Relaxed structures from a DFT study of SiH3F adsorbed on W(110)

They can include metastable forms and reference structures, such as a clean host or a free molecule. Learned potentials proposed many of the starting structures, and made any amorphous part.

A slab (FH3SiW64), relaxed in rev-vdW-DF2 with the first 32 atoms held:
69
Lattice="10.9878 0 0 -3.6626 10.3594 0 0 0 22.5" pbc="T T F"
W 0 0 6
W 2.747 0 6
W 5.494 0 6
W 8.241 0 6
W -0.916 2.59 6
W 1.831 2.59 6
W 4.578 2.59 6
W 7.325 2.59 6
W -1.831 5.18 6
W 0.916 5.18 6
W 3.663 5.18 6
W 6.41 5.18 6
W -2.747 7.769 6
W 0 7.769 6
W 2.747 7.769 6
W 5.494 7.769 6
W 0.916 1.295 8.243
W 3.663 1.295 8.243
W 6.41 1.295 8.243
W 9.156 1.295 8.243
W 0 3.885 8.243
W 2.747 3.885 8.243
W 5.494 3.885 8.243
W 8.241 3.885 8.243
W -0.916 6.475 8.243
W 1.831 6.475 8.243
W 4.578 6.475 8.243
W 7.325 6.475 8.243
W -1.831 9.064 8.243
W 0.916 9.064 8.243
W 3.663 9.064 8.243
W 6.41 9.064 8.243
W 2.738 0.006 10.476
W 5.488 0.004 10.496
W 8.239 0.002 10.485
W -0.903 2.581 10.495
W 1.846 2.591 10.492
W 4.596 2.602 10.47
W 7.332 2.587 10.487
W -1.826 5.174 10.488
W 0.913 5.181 10.486
W 3.658 5.186 10.495
W 6.41 5.179 10.498
W 8.235 7.749 10.47
W -0.006 7.774 10.496
W 2.742 7.773 10.491
W 5.487 7.772 10.495
W -3.659 10.345 10.492
W 2.743 3.91 12.64
W 5.499 3.89 12.646
W 7.322 6.468 12.646
W 6.385 9.059 12.64
W 0.851 1.341 12.723
W 3.7 1.312 12.702
W 6.434 1.291 12.66
W 9.138 1.293 12.668
W -0.004 3.903 12.668
W 8.245 3.881 12.655
W -0.903 6.453 12.66
W 1.827 6.488 12.665
W 4.576 6.476 12.664
W -1.835 9.024 12.702
W 0.933 9.052 12.671
W 3.648 9.064 12.665
Si 2.347 0.283 14.544
H 3.594 1.494 14.514
H -2.04 9.064 14.514
H 0.936 1.282 14.579
F 2.496 0.177 16.142

A slab (FH3SiW64), relaxed in rev-vdW-DF2 with the first 32 atoms held:
69
Lattice="10.9878 0 0 -3.6626 10.3594 0 0 0 22.5" pbc="T T F"
W 0 0 6
W 2.747 0 6
W 5.494 0 6
W 8.241 0 6
W -0.916 2.59 6
W 1.831 2.59 6
W 4.578 2.59 6
W 7.325 2.59 6
W -1.831 5.18 6
W 0.916 5.18 6
W 3.663 5.18 6
W 6.41 5.18 6
W -2.747 7.769 6
W 0 7.769 6
W 2.747 7.769 6
W 5.494 7.769 6
W 0.916 1.295 8.243
W 3.663 1.295 8.243
W 6.41 1.295 8.243
W 9.156 1.295 8.243
W 0 3.885 8.243
W 2.747 3.885 8.243
W 5.494 3.885 8.243
W 8.241 3.885 8.243
W -0.916 6.475 8.243
W 1.831 6.475 8.243
W 4.578 6.475 8.243
W 7.325 6.475 8.243
W -1.831 9.064 8.243
W 0.916 9.064 8.243
W 3.663 9.064 8.243
W 6.41 9.064 8.243
W 2.754 0.016 10.47
W -0.915 2.589 10.485
W 1.827 2.595 10.487
W 4.578 2.59 10.496
W 7.331 2.586 10.493
W 0.908 5.185 10.488
W 3.657 5.182 10.488
W 6.397 5.167 10.47
W 9.152 5.187 10.503
W -2.746 7.769 10.472
W -0.008 7.771 10.503
W 2.748 7.769 10.485
W 5.499 7.766 10.495
W -3.657 10.356 10.495
W 1.836 10.355 10.493
W 4.583 10.356 10.49
W 3.662 1.298 12.643
W 5.491 3.884 12.643
W 8.244 3.863 12.648
W 0.937 9.069 12.648
W 0.903 1.306 12.657
W 6.413 1.292 12.66
W 9.156 1.287 12.666
W 0.001 3.87 12.656
W 2.742 3.888 12.654
W -0.858 6.434 12.697
W 1.845 6.479 12.656
W 4.564 6.484 12.657
W 7.304 6.47 12.708
W -1.834 9.086 12.708
W 3.67 9.068 12.666
W 6.388 9.08 12.672
H 7.386 6.25 14.513
H -1.598 9.083 14.513
Si -2.582 7.653 14.679
F -1.234 6.7 15.106
H 7.856 8.042 16.005
